Relaxed structures from a DFT study of Cl at the Σ17 (410)[001] symmetric tilt grain boundary in fcc Cu

They can include metastable forms and reference structures, such as a clean host or a free molecule. Learned potentials proposed many of the starting structures, and made any amorphous part.

A periodic cell (ClCu161), relaxed in r2SCAN with the first 27 atoms held:
162
Lattice="5.3635 -7.3714 0 5.3635 7.3714 0 0 0 23.923" pbc="T T T"
Cu 3.576 -4.219 0
Cu 7.151 -4.219 0
Cu 1.788 -2.368 0
Cu 5.363 -2.368 0
Cu 8.939 -2.368 0
Cu 3.576 -0.563 0
Cu 7.151 -0.563 0
Cu 5.363 3.152 0
Cu 5.363 6.808 0
Cu 5.363 -5.794 1.153
Cu 3.576 1.577 1.153
Cu 7.151 1.577 1.153
Cu 1.788 -0.205 1.53
Cu 5.363 -0.205 1.53
Cu 8.939 -0.205 1.53
Cu 3.576 -2.046 1.851
Cu 7.151 -2.046 1.851
Cu 5.363 5.325 1.851
Cu 3.576 -2.046 22.072
Cu 7.151 -2.046 22.072
Cu 5.363 5.325 22.072
Cu 1.788 -0.205 22.393
Cu 5.363 -0.205 22.393
Cu 8.939 -0.205 22.393
Cu 5.363 -5.794 22.77
Cu 3.576 1.577 22.77
Cu 7.151 1.577 22.77
Cu 5.364 -3.659 2.188
Cu 3.576 3.711 2.187
Cu 7.15 3.711 2.182
Cu 1.786 2.012 2.726
Cu 5.361 2.011 2.721
Cu 8.941 2.012 2.724
Cu 5.364 -7.175 3.196
Cu 3.574 0.195 3.196
Cu 7.153 0.196 3.19
Cu 1.788 -1.549 3.602
Cu 5.362 -1.549 3.603
Cu 8.942 -1.549 3.6
Cu 3.574 -3.249 4.012
Cu 7.152 -3.246 4.018
Cu 5.366 4.122 4.009
Cu 5.364 -4.96 4.426
Cu 3.573 2.409 4.42
Cu 7.152 2.41 4.412
Cu 1.787 0.657 4.878
Cu 5.364 0.658 4.87
Cu 8.942 0.658 4.872
Cu 3.573 -1.093 5.335
Cu 7.156 -1.084 5.321
Cu 5.366 6.278 5.333
Cu 5.36 -2.816 5.759
Cu 7.153 4.55 5.761
Cu 3.586 4.553 5.754
Cu 3.575 -4.542 6.163
Cu 7.156 -4.538 6.169
Cu 5.366 2.824 6.157
Cu 5.369 -6.266 6.587
Cu 3.572 1.103 6.584
Cu 7.155 1.116 6.575
Cu 1.786 -0.646 7.048
Cu 5.368 -0.623 7.027
Cu 8.947 -0.629 7.035
Cu 3.559 -2.403 7.501
Cu 7.163 -2.374 7.466
Cu 5.377 4.968 7.497
Cu 5.358 -4.11 7.915
Cu 3.603 3.259 7.91
Cu 7.141 3.253 7.921
Cu 1.794 1.542 8.326
Cu 5.358 1.561 8.315
Cu 8.951 1.567 8.32
Cu 3.561 -0.19 8.737
Cu 7.168 -0.156 8.727
Cu 5.38 7.179 8.738
Cu 5.326 -1.934 9.11
Cu 1.773 -2.008 9.222
Cu 8.959 -1.945 9.154
Cu 7.211 -3.741 9.59
Cu 3.561 -3.712 9.747
Cu 5.348 3.668 9.779
Cu 5.389 -5.308 10.108
Cu 7.149 2.021 10.085
Cu 3.571 2.053 10.132
Cu 1.788 0.214 10.431
Cu 5.332 0.273 10.371
Cu 8.978 0.254 10.379
Cu 3.538 -1.577 10.806
Cu 5.333 5.804 10.816
Cl 6.696 -2.117 11.102
Cu 7.172 0.496 11.924
Cu 7.146 4.201 11.874
Cu 5.362 -6.806 11.968
Cu 3.593 0.537 11.976
Cu 1.812 2.302 12.002
Cu 5.435 2.274 11.968
Cu 8.886 2.295 11.955
Cu 3.806 4.067 12.258
Cu 5.171 -3.35 12.397
Cu 3.502 -1.595 13.142
Cu 5.429 5.791 13.133
Cu 7.243 -1.582 13.209
Cu 1.793 0.201 13.524
Cu 5.377 0.16 13.515
Cu 8.96 0.171 13.518
Cu 7.158 1.938 13.841
Cu 3.614 2.01 13.847
Cu 5.357 -5.376 13.87
Cu 3.518 -3.752 14.208
Cu 7.177 -3.762 14.224
Cu 5.44 3.625 14.187
Cu 9.006 -2.056 14.732
Cu 5.35 -2.045 14.712
Cu 1.786 -2.004 14.781
Cu 3.586 -0.217 15.195
Cu 7.166 -0.238 15.207
Cu 5.377 7.157 15.207
Cu 1.805 1.519 15.618
Cu 5.377 1.513 15.608
Cu 8.945 1.513 15.616
Cu 5.368 -4.149 16.021
Cu 3.604 3.213 16.022
Cu 7.16 3.21 16.012
Cu 3.581 -2.428 16.435
Cu 7.165 -2.437 16.415
Cu 5.379 4.939 16.449
Cu 1.799 -0.665 16.904
Cu 5.37 -0.684 16.881
Cu 8.953 -0.681 16.888
Cu 5.371 -6.293 17.344
Cu 3.589 1.071 17.344
Cu 7.158 1.065 17.342
Cu 3.58 -4.569 17.766
Cu 7.162 -4.567 17.761
Cu 5.377 2.798 17.769
Cu 5.371 -2.847 18.165
Cu 3.58 4.524 18.167
Cu 7.16 4.523 18.17
Cu 3.583 -1.115 18.595
Cu 7.157 -1.121 18.586
Cu 5.372 6.26 18.596
Cu 5.368 0.632 19.05
Cu 8.944 0.635 19.048
Cu 1.794 0.642 19.054
Cu 5.367 -4.98 19.506
Cu 3.582 2.39 19.506
Cu 7.157 2.386 19.505
Cu 3.58 -3.262 19.913
Cu 7.153 -3.265 19.914
Cu 5.367 4.11 19.911
Cu 1.791 -1.561 20.32
Cu 5.367 -1.563 20.32
Cu 8.942 -1.562 20.319
Cu 5.366 -7.187 20.73
Cu 3.578 0.184 20.731
Cu 7.154 0.182 20.728
Cu 1.79 2.005 21.202
Cu 5.366 2.003 21.198
Cu 8.941 2.003 21.199
Cu 5.364 -3.663 21.738
Cu 3.577 3.709 21.737
Cu 7.153 3.708 21.734

A periodic cell (ClCu161), relaxed in r2SCAN with the first 27 atoms held:
162
Lattice="5.3635 -7.3714 0 5.3635 7.3714 0 0 0 23.923" pbc="T T T"
Cu 3.576 -4.219 0
Cu 7.151 -4.219 0
Cu 1.788 -2.368 0
Cu 5.363 -2.368 0
Cu 8.939 -2.368 0
Cu 3.576 -0.563 0
Cu 7.151 -0.563 0
Cu 5.363 3.152 0
Cu 5.363 6.808 0
Cu 5.363 -5.794 1.153
Cu 3.576 1.577 1.153
Cu 7.151 1.577 1.153
Cu 1.788 -0.205 1.53
Cu 5.363 -0.205 1.53
Cu 8.939 -0.205 1.53
Cu 3.576 -2.046 1.851
Cu 7.151 -2.046 1.851
Cu 5.363 5.325 1.851
Cu 3.576 -2.046 22.072
Cu 7.151 -2.046 22.072
Cu 5.363 5.325 22.072
Cu 1.788 -0.205 22.393
Cu 5.363 -0.205 22.393
Cu 8.939 -0.205 22.393
Cu 5.363 -5.794 22.77
Cu 3.576 1.577 22.77
Cu 7.151 1.577 22.77
Cu 5.365 -3.661 2.186
Cu 3.575 3.71 2.184
Cu 7.152 3.71 2.185
Cu 1.788 2.006 2.724
Cu 5.364 2.007 2.72
Cu 8.941 2.008 2.722
Cu 5.365 -7.181 3.195
Cu 3.576 0.189 3.193
Cu 7.154 0.187 3.193
Cu 1.79 -1.556 3.6
Cu 5.368 -1.557 3.599
Cu 8.941 -1.556 3.601
Cu 3.579 -3.256 4.009
Cu 7.155 -3.255 4.012
Cu 5.365 4.114 4.008
Cu 5.367 -4.969 4.422
Cu 3.578 2.399 4.414
Cu 7.154 2.396 4.413
Cu 1.792 0.648 4.874
Cu 5.367 0.646 4.865
Cu 8.942 0.648 4.871
Cu 3.58 -1.105 5.328
Cu 7.158 -1.103 5.331
Cu 5.371 6.267 5.328
Cu 5.368 -2.829 5.756
Cu 3.585 4.538 5.755
Cu 7.157 4.535 5.752
Cu 5.371 2.808 6.15
Cu 3.576 -4.552 6.158
Cu 7.161 -4.552 6.162
Cu 5.371 -6.278 6.58
Cu 3.587 1.088 6.582
Cu 7.155 1.088 6.581
Cu 1.8 -0.658 7.034
Cu 8.954 -0.655 7.029
Cu 5.369 -0.646 7.023
Cu 3.569 -2.409 7.491
Cu 7.17 -2.4 7.487
Cu 5.381 4.95 7.482
Cu 5.364 -4.122 7.901
Cu 3.61 3.233 7.901
Cu 7.14 3.232 7.906
Cu 1.809 1.526 8.309
Cu 5.373 1.539 8.332
Cu 8.936 1.533 8.305
Cu 3.586 -0.198 8.737
Cu 7.162 -0.199 8.725
Cu 5.38 7.15 8.71
Cu 5.358 -1.975 9.14
Cu 1.78 -2.012 9.191
Cu 8.986 -2.015 9.175
Cu 7.188 -3.734 9.614
Cu 3.552 -3.73 9.685
Cu 5.378 3.653 9.768
Cu 5.357 -5.403 10.008
Cu 3.593 2.039 10.105
Cu 7.16 2.026 10.096
Cu 1.787 0.214 10.412
Cu 5.376 0.191 10.412
Cu 8.959 0.203 10.405
Cu 7.249 -1.56 10.748
Cu 3.523 -1.59 10.779
Cu 5.381 5.811 10.8
Cu 7.139 4.199 11.946
Cu 5.364 -6.783 11.959
Cl 5.869 -3.068 11.978
Cu 3.586 0.525 11.959
Cu 7.174 0.536 11.958
Cu 1.859 2.304 11.96
Cu 5.402 2.294 11.96
Cu 8.91 2.349 11.964
Cu 3.802 4.174 11.975
Cu 3.514 -1.594 13.138
Cu 5.39 5.806 13.121
Cu 7.251 -1.561 13.171
Cu 1.786 0.215 13.507
Cu 5.373 0.193 13.508
Cu 8.959 0.201 13.513
Cu 3.594 2.036 13.814
Cu 7.161 2.022 13.825
Cu 5.353 -5.408 13.914
Cu 3.549 -3.735 14.238
Cu 5.381 3.649 14.157
Cu 7.19 -3.739 14.302
Cu 1.781 -2.014 14.736
Cu 8.988 -2.018 14.742
Cu 5.355 -1.977 14.779
Cu 3.584 -0.2 15.182
Cu 7.16 -0.201 15.197
Cu 5.38 7.147 15.21
Cu 1.807 1.525 15.613
Cu 5.373 1.536 15.592
Cu 8.938 1.531 15.618
Cu 5.366 -4.127 16.02
Cu 3.609 3.229 16.018
Cu 7.14 3.23 16.018
Cu 3.57 -2.413 16.431
Cu 7.169 -2.404 16.431
Cu 5.38 4.95 16.439
Cu 1.8 -0.658 16.887
Cu 8.952 -0.657 16.892
Cu 5.368 -0.649 16.9
Cu 5.373 -6.281 17.343
Cu 3.585 1.086 17.339
Cu 7.156 1.087 17.342
Cu 3.58 -4.556 17.766
Cu 7.161 -4.554 17.761
Cu 5.369 2.809 17.771
Cu 5.368 -2.833 18.166
Cu 3.584 4.537 18.165
Cu 7.157 4.535 18.169
Cu 3.579 -1.106 18.593
Cu 7.158 -1.104 18.592
Cu 5.372 6.269 18.593
Cu 1.794 0.647 19.048
Cu 5.366 0.645 19.055
Cu 8.944 0.646 19.051
Cu 5.366 -4.973 19.503
Cu 3.578 2.398 19.509
Cu 7.155 2.397 19.508
Cu 3.578 -3.257 19.913
Cu 7.154 -3.256 19.911
Cu 5.367 4.116 19.913
Cu 1.789 -1.556 20.321
Cu 5.364 -1.557 20.322
Cu 8.943 -1.556 20.32
Cu 5.366 -7.181 20.729
Cu 3.576 0.188 20.73
Cu 7.153 0.188 20.729
Cu 1.788 2.008 21.201
Cu 5.366 2.007 21.203
Cu 8.94 2.008 21.2
Cu 5.364 -3.661 21.737
Cu 3.576 3.711 21.736
Cu 7.152 3.711 21.737

A periodic cell (ClCu162), relaxed in r2SCAN with the first 27 atoms held:
163
Lattice="5.3635 -7.3714 0 5.3635 7.3714 0 0 0 23.923" pbc="T T T"
Cu 3.576 -4.219 0
Cu 7.151 -4.219 0
Cu 1.788 -2.368 0
Cu 5.363 -2.368 0
Cu 8.939 -2.368 0
Cu 3.576 -0.563 0
Cu 7.151 -0.563 0
Cu 5.363 3.152 0
Cu 5.363 6.808 0
Cu 5.363 -5.794 1.153
Cu 3.576 1.577 1.153
Cu 7.151 1.577 1.153
Cu 1.788 -0.205 1.53
Cu 5.363 -0.205 1.53
Cu 8.939 -0.205 1.53
Cu 3.576 -2.046 1.851
Cu 7.151 -2.046 1.851
Cu 5.363 5.325 1.851
Cu 3.576 -2.046 22.072
Cu 7.151 -2.046 22.072
Cu 5.363 5.325 22.072
Cu 1.788 -0.205 22.393
Cu 5.363 -0.205 22.393
Cu 8.939 -0.205 22.393
Cu 5.363 -5.794 22.77
Cu 3.576 1.577 22.77
Cu 7.151 1.577 22.77
Cu 5.363 -3.653 2.176
Cu 3.573 3.717 2.176
Cu 7.148 3.718 2.176
Cu 1.786 2.024 2.716
Cu 5.363 2.023 2.71
Cu 8.938 2.028 2.706
Cu 5.363 -7.162 3.187
Cu 3.573 0.206 3.187
Cu 7.149 0.206 3.183
Cu 1.785 -1.537 3.594
Cu 5.358 -1.539 3.595
Cu 8.942 -1.537 3.593
Cu 3.566 -3.232 4.005
Cu 7.148 -3.229 3.999
Cu 5.362 4.134 4.004
Cu 5.354 -4.938 4.405
Cu 3.58 2.428 4.4
Cu 7.151 2.429 4.402
Cu 8.934 0.689 4.846
Cu 1.784 0.678 4.864
Cu 5.366 0.677 4.854
Cu 3.567 -1.067 5.321
Cu 7.149 -1.068 5.307
Cu 5.368 6.307 5.314
Cu 5.343 -2.795 5.745
Cu 3.583 4.575 5.74
Cu 7.147 4.58 5.747
Cu 7.15 -4.512 6.115
Cu 5.377 2.846 6.146
Cu 3.563 -4.501 6.158
Cu 5.346 -6.225 6.561
Cu 3.583 1.133 6.556
Cu 7.158 1.143 6.566
Cu 1.777 -0.595 7.04
Cu 5.367 -0.594 7.009
Cu 8.936 -0.587 6.984
Cu 7.152 -2.393 7.423
Cu 3.551 -2.332 7.494
Cu 5.363 5.01 7.458
Cu 5.349 -4.067 7.91
Cu 3.606 3.262 7.88
Cu 7.123 3.314 7.924
Cu 1.774 1.64 8.226
Cu 5.389 1.581 8.31
Cu 8.918 1.622 8.319
Cu 3.58 -0.131 8.72
Cu 7.189 -0.145 8.714
Cu 5.305 7.236 8.714
Cu 8.902 -1.967 9.033
Cu 5.484 -1.893 9.077
Cu 1.693 -1.866 9.206
Cu 3.466 -3.646 9.639
Cu 7.204 -3.712 9.716
Cu 5.368 3.698 9.729
Cu 5.311 -5.249 10.112
Cu 3.627 2.055 10.085
Cu 1.758 0.456 10.235
Cu 7.149 2.106 10.178
Cu 5.435 0.291 10.367
Cu 8.925 0.323 10.406
Cu 7.392 -1.581 10.821
Cu 5.011 5.765 10.806
Cl 4.38 -2.133 11.099
Cu 1.858 -1.393 11.64
Cu 5.436 -6.874 11.941
Cu 3.541 0.462 11.903
Cu 7.148 0.532 12.001
Cu 5.272 2.243 11.994
Cu 1.845 2.292 11.967
Cu 8.99 2.236 12.064
Cu 3.539 4.121 12.181
Cu 7.075 3.789 12.471
Cu 5.535 -3.433 12.571
Cu 5.349 5.685 13.149
Cu 7.198 -1.62 13.171
Cu 3.61 -1.647 13.268
Cu 5.359 0.136 13.548
Cu 8.981 0.105 13.515
Cu 1.817 0.128 13.588
Cu 5.411 -5.487 13.914
Cu 3.582 1.892 13.865
Cu 7.16 1.871 13.959
Cu 3.6 -3.84 14.282
Cu 7.233 -3.806 14.266
Cu 5.32 3.54 14.255
Cu 1.78 -2.117 14.749
Cu 5.421 -2.079 14.799
Cu 8.964 -2.075 14.781
Cu 7.173 -0.286 15.239
Cu 5.376 7.078 15.23
Cu 3.6 -0.278 15.263
Cu 8.965 1.439 15.652
Cu 1.81 1.456 15.662
Cu 5.369 1.456 15.663
Cu 5.39 -4.205 16.054
Cu 3.588 3.156 16.057
Cu 7.157 3.164 16.062
Cu 3.59 -2.481 16.454
Cu 7.183 -2.481 16.48
Cu 5.376 4.889 16.464
Cu 1.796 -0.732 16.908
Cu 5.384 -0.723 16.931
Cu 8.955 -0.724 16.927
Cu 5.378 -6.344 17.369
Cu 3.585 1.026 17.385
Cu 7.165 1.03 17.372
Cu 3.589 -4.608 17.782
Cu 7.162 -4.609 17.799
Cu 5.372 2.763 17.799
Cu 5.372 -2.883 18.188
Cu 3.593 4.486 18.199
Cu 7.164 4.488 18.189
Cu 3.581 -1.152 18.611
Cu 7.165 -1.147 18.62
Cu 5.375 6.224 18.615
Cu 1.792 0.605 19.068
Cu 5.373 0.608 19.074
Cu 8.95 0.611 19.069
Cu 5.368 -5.005 19.524
Cu 3.581 2.365 19.529
Cu 7.161 2.366 19.521
Cu 3.581 -3.285 19.927
Cu 7.156 -3.282 19.928
Cu 5.374 4.089 19.93
Cu 1.793 -1.58 20.332
Cu 5.366 -1.58 20.331
Cu 8.946 -1.579 20.333
Cu 5.366 -7.202 20.741
Cu 3.579 0.167 20.738
Cu 7.157 0.17 20.74
Cu 1.788 1.994 21.209
Cu 5.368 1.994 21.208
Cu 8.941 1.995 21.21
Cu 5.365 -3.667 21.748
Cu 3.579 3.704 21.747
Cu 7.154 3.704 21.748

A periodic cell (ClCu162), relaxed in r2SCAN with the first 27 atoms held:
163
Lattice="5.3635 -7.3714 0 5.3635 7.3714 0 0 0 23.923" pbc="T T T"
Cu 3.576 -4.219 0
Cu 7.151 -4.219 0
Cu 1.788 -2.368 0
Cu 5.363 -2.368 0
Cu 8.939 -2.368 0
Cu 3.576 -0.563 0
Cu 7.151 -0.563 0
Cu 5.363 3.152 0
Cu 5.363 6.808 0
Cu 5.363 -5.794 1.153
Cu 3.576 1.577 1.153
Cu 7.151 1.577 1.153
Cu 1.788 -0.205 1.53
Cu 5.363 -0.205 1.53
Cu 8.939 -0.205 1.53
Cu 3.576 -2.046 1.851
Cu 7.151 -2.046 1.851
Cu 5.363 5.325 1.851
Cu 3.576 -2.046 22.072
Cu 7.151 -2.046 22.072
Cu 5.363 5.325 22.072
Cu 1.788 -0.205 22.393
Cu 5.363 -0.205 22.393
Cu 8.939 -0.205 22.393
Cu 5.363 -5.794 22.77
Cu 3.576 1.577 22.77
Cu 7.151 1.577 22.77
Cu 5.365 -3.66 2.176
Cu 3.577 3.71 2.177
Cu 7.153 3.71 2.178
Cu 1.79 2.007 2.712
Cu 5.365 2.005 2.716
Cu 8.941 2.007 2.715
Cu 5.366 -7.182 3.185
Cu 3.58 0.185 3.187
Cu 7.153 0.184 3.189
Cu 1.795 -1.557 3.591
Cu 5.371 -1.56 3.592
Cu 8.939 -1.557 3.592
Cu 3.584 -3.261 3.999
Cu 7.154 -3.262 3.998
Cu 5.367 4.114 3.998
Cu 5.37 -4.972 4.405
Cu 3.58 2.393 4.399
Cu 7.158 2.392 4.401
Cu 5.37 0.635 4.862
Cu 8.944 0.644 4.859
Cu 1.796 0.65 4.851
Cu 3.592 -1.112 5.317
Cu 7.155 -1.115 5.326
Cu 5.37 6.269 5.301
Cu 5.378 -2.836 5.742
Cu 3.574 4.532 5.733
Cu 7.17 4.532 5.729
Cu 3.584 -4.56 6.141
Cu 7.165 -4.556 6.144
Cu 5.373 2.799 6.12
Cu 5.375 -6.275 6.558
Cu 3.59 1.074 6.563
Cu 7.159 1.071 6.558
Cu 1.797 -0.651 6.986
Cu 5.374 -0.674 7.041
Cu 8.959 -0.665 7.008
Cu 5.375 4.94 7.415
Cu 3.593 -2.414 7.471
Cu 7.17 -2.413 7.499
Cu 5.379 -4.111 7.891
Cu 3.621 3.221 7.87
Cu 7.135 3.213 7.863
Cu 1.819 1.533 8.28
Cu 5.375 1.527 8.281
Cu 8.938 1.522 8.283
Cu 3.563 -0.232 8.719
Cu 7.188 -0.227 8.7
Cu 5.385 7.165 8.691
Cu 1.739 -2.007 9.063
Cu 9.06 -2.025 9.135
Cu 5.354 -2.008 9.245
Cu 3.499 -3.739 9.61
Cu 7.251 -3.74 9.63
Cu 5.41 3.635 9.746
Cu 5.369 -5.392 9.969
Cu 3.629 2.001 10.072
Cu 7.142 1.972 10.064
Cu 5.377 0.21 10.308
Cu 8.983 0.214 10.391
Cu 1.784 0.257 10.384
Cu 7.391 -1.616 10.72
Cu 3.273 -1.655 10.789
Cu 5.467 5.801 10.791
Cu 3.754 4.178 11.797
Cu 8.73 2.275 11.95
Cu 5.373 -6.825 11.958
Cl 5.366 -3.865 11.983
Cu 5.37 -1.525 11.956
Cu 3.628 0.442 11.953
Cu 7.116 0.44 11.962
Cu 2.013 2.283 11.961
Cu 5.372 2.272 11.959
Cu 6.995 4.171 12.134
Cu 7.465 -1.657 13.131
Cu 5.287 5.8 13.13
Cu 3.352 -1.613 13.2
Cu 1.763 0.221 13.527
Cu 8.961 0.253 13.533
Cu 5.364 0.213 13.609
Cu 7.115 1.997 13.846
Cu 3.598 1.976 13.853
Cu 5.374 -5.402 13.954
Cu 5.335 3.631 14.177
Cu 3.491 -3.743 14.292
Cu 7.243 -3.74 14.313
Cu 5.388 -2.005 14.681
Cu 1.687 -2.026 14.787
Cu 9.005 -2.009 14.852
Cu 3.554 -0.225 15.221
Cu 7.179 -0.23 15.201
Cu 5.36 7.163 15.229
Cu 1.803 1.52 15.641
Cu 5.365 1.526 15.641
Cu 8.926 1.53 15.641
Cu 5.364 -4.116 16.03
Cu 3.606 3.211 16.057
Cu 7.12 3.219 16.05
Cu 3.572 -2.414 16.422
Cu 7.151 -2.414 16.451
Cu 5.366 4.94 16.502
Cu 1.781 -0.667 16.914
Cu 5.367 -0.672 16.884
Cu 8.943 -0.651 16.934
Cu 5.365 -6.278 17.365
Cu 3.578 1.071 17.364
Cu 7.149 1.074 17.359
Cu 3.574 -4.559 17.778
Cu 7.152 -4.561 17.78
Cu 5.365 2.802 17.801
Cu 5.359 -2.839 18.179
Cu 3.568 4.532 18.191
Cu 7.162 4.531 18.188
Cu 3.579 -1.115 18.597
Cu 7.145 -1.111 18.606
Cu 5.366 6.269 18.619
Cu 1.79 0.643 19.064
Cu 5.363 0.636 19.059
Cu 8.938 0.648 19.07
Cu 5.361 -4.974 19.518
Cu 3.575 2.394 19.522
Cu 7.152 2.393 19.523
Cu 3.576 -3.262 19.925
Cu 7.146 -3.261 19.923
Cu 5.365 4.116 19.924
Cu 1.791 -1.557 20.329
Cu 5.36 -1.56 20.328
Cu 8.937 -1.557 20.33
Cu 5.363 -7.182 20.739
Cu 3.577 0.185 20.734
Cu 7.148 0.186 20.736
Cu 1.787 2.007 21.207
Cu 5.364 2.006 21.207
Cu 8.939 2.009 21.211
Cu 5.363 -3.661 21.747
Cu 3.576 3.711 21.742
Cu 7.15 3.711 21.745

A periodic cell (ClCu161), relaxed in r2SCAN with the first 27 atoms held:
162
Lattice="5.3635 -7.3714 0 5.3635 7.3714 0 0 0 23.923" pbc="T T T"
Cu 3.576 -4.219 0
Cu 7.151 -4.219 0
Cu 1.788 -2.368 0
Cu 5.363 -2.368 0
Cu 8.939 -2.368 0
Cu 3.576 -0.563 0
Cu 7.151 -0.563 0
Cu 5.363 3.152 0
Cu 5.363 6.808 0
Cu 5.363 -5.794 1.153
Cu 3.576 1.577 1.153
Cu 7.151 1.577 1.153
Cu 1.788 -0.205 1.53
Cu 5.363 -0.205 1.53
Cu 8.939 -0.205 1.53
Cu 3.576 -2.046 1.851
Cu 7.151 -2.046 1.851
Cu 5.363 5.325 1.851
Cu 3.576 -2.046 22.072
Cu 7.151 -2.046 22.072
Cu 5.363 5.325 22.072
Cu 1.788 -0.205 22.393
Cu 5.363 -0.205 22.393
Cu 8.939 -0.205 22.393
Cu 5.363 -5.794 22.77
Cu 3.576 1.577 22.77
Cu 7.151 1.577 22.77
Cu 5.366 -3.661 2.184
Cu 3.574 3.711 2.184
Cu 7.151 3.709 2.177
Cu 1.788 2.006 2.725
Cu 5.36 2.01 2.716
Cu 8.944 2.007 2.718
Cu 5.368 -7.181 3.194
Cu 3.574 0.19 3.192
Cu 7.152 0.193 3.185
Cu 1.79 -1.559 3.596
Cu 5.364 -1.554 3.6
Cu 8.945 -1.554 3.6
Cu 3.578 -3.256 4.006
Cu 7.154 -3.254 4.012
Cu 5.366 4.115 4.006
Cu 5.372 -4.97 4.42
Cu 3.573 2.401 4.418
Cu 7.155 2.397 4.397
Cu 1.793 0.646 4.878
Cu 5.362 0.65 4.865
Cu 8.948 0.651 4.866
Cu 3.572 -1.105 5.329
Cu 7.157 -1.088 5.305
Cu 5.379 6.268 5.329
Cu 5.361 -2.826 5.75
Cu 3.592 4.546 5.75
Cu 7.157 4.528 5.75
Cu 3.572 -4.56 6.143
Cu 5.378 2.811 6.141
Cu 7.16 -4.55 6.171
Cu 5.375 -6.288 6.588
Cu 3.58 1.084 6.587
Cu 7.156 1.096 6.571
Cu 1.8 -0.69 7.046
Cu 5.362 -0.641 7.014
Cu 8.955 -0.641 7.013
Cu 7.161 -2.387 7.432
Cu 3.567 -2.42 7.497
Cu 5.392 4.953 7.496
Cu 5.355 -4.132 7.869
Cu 3.602 3.243 7.87
Cu 7.157 3.231 7.905
Cu 1.798 1.492 8.291
Cu 5.37 1.544 8.315
Cu 8.944 1.541 8.311
Cu 7.159 -0.187 8.702
Cu 5.392 7.148 8.75
Cu 3.568 -0.22 8.753
Cu 5.358 -1.956 9.102
Cu 8.963 -1.955 9.101
Cu 1.799 -2.039 9.261
Cu 3.583 -3.732 9.714
Cu 5.371 3.644 9.718
Cu 5.343 -5.418 10.029
Cu 3.61 1.963 10.038
Cu 7.159 2.041 10.099
Cl 7.134 -3.73 10.393
Cu 5.382 0.204 10.408
Cu 8.942 0.203 10.409
Cu 1.798 0.127 10.462
Cu 3.681 -1.634 10.829
Cu 7.163 -1.5 10.785
Cu 5.28 5.742 10.828
Cu 7.161 4.209 11.829
Cu 5.357 -6.83 11.966
Cu 3.605 0.537 11.965
Cu 7.16 0.563 11.969
Cu 5.371 2.367 11.958
Cu 8.949 2.365 11.958
Cu 1.804 2.231 12.183
Cu 5.266 -3.158 12.431
Cu 3.694 4.213 12.421
Cu 3.5 -1.585 13.147
Cu 5.458 5.788 13.145
Cu 7.163 -1.566 13.157
Cu 1.797 0.185 13.533
Cu 5.374 0.178 13.512
Cu 8.948 0.181 13.512
Cu 7.159 2.007 13.84
Cu 5.341 -5.365 13.871
Cu 3.62 2.005 13.872
Cu 3.546 -3.73 14.22
Cu 7.163 -3.717 14.249
Cu 5.412 3.643 14.219
Cu 5.351 -2.008 14.737
Cu 8.972 -2.008 14.735
Cu 1.796 -2.004 14.79
Cu 3.586 -0.208 15.208
Cu 7.161 -0.206 15.211
Cu 5.37 7.165 15.208
Cu 1.798 1.534 15.617
Cu 5.381 1.522 15.613
Cu 8.938 1.523 15.613
Cu 5.363 -4.137 16.029
Cu 3.594 3.235 16.027
Cu 7.159 3.23 16.024
Cu 3.585 -2.417 16.449
Cu 7.16 -2.412 16.437
Cu 5.37 4.956 16.45
Cu 1.794 -0.652 16.904
Cu 5.371 -0.668 16.893
Cu 8.945 -0.666 16.893
Cu 5.367 -6.285 17.345
Cu 3.585 1.086 17.346
Cu 7.156 1.083 17.354
Cu 3.578 -4.562 17.77
Cu 7.157 -4.557 17.762
Cu 5.374 2.81 17.77
Cu 5.368 -2.838 18.174
Cu 3.579 4.534 18.174
Cu 7.158 4.538 18.174
Cu 3.581 -1.103 18.6
Cu 7.155 -1.106 18.599
Cu 5.369 6.268 18.599
Cu 1.791 0.648 19.055
Cu 5.367 0.643 19.053
Cu 8.943 0.642 19.052
Cu 5.366 -4.975 19.508
Cu 3.578 2.397 19.508
Cu 7.155 2.398 19.511
Cu 3.578 -3.257 19.914
Cu 7.153 -3.259 19.915
Cu 5.367 4.115 19.913
Cu 1.79 -1.556 20.325
Cu 5.365 -1.556 20.324
Cu 8.941 -1.557 20.324
Cu 5.364 -7.182 20.733
Cu 3.577 0.189 20.733
Cu 7.154 0.19 20.731
Cu 1.788 2.007 21.202
Cu 5.365 2.008 21.201
Cu 8.941 2.006 21.199
Cu 5.364 -3.661 21.739
Cu 3.577 3.71 21.739
Cu 7.152 3.71 21.739
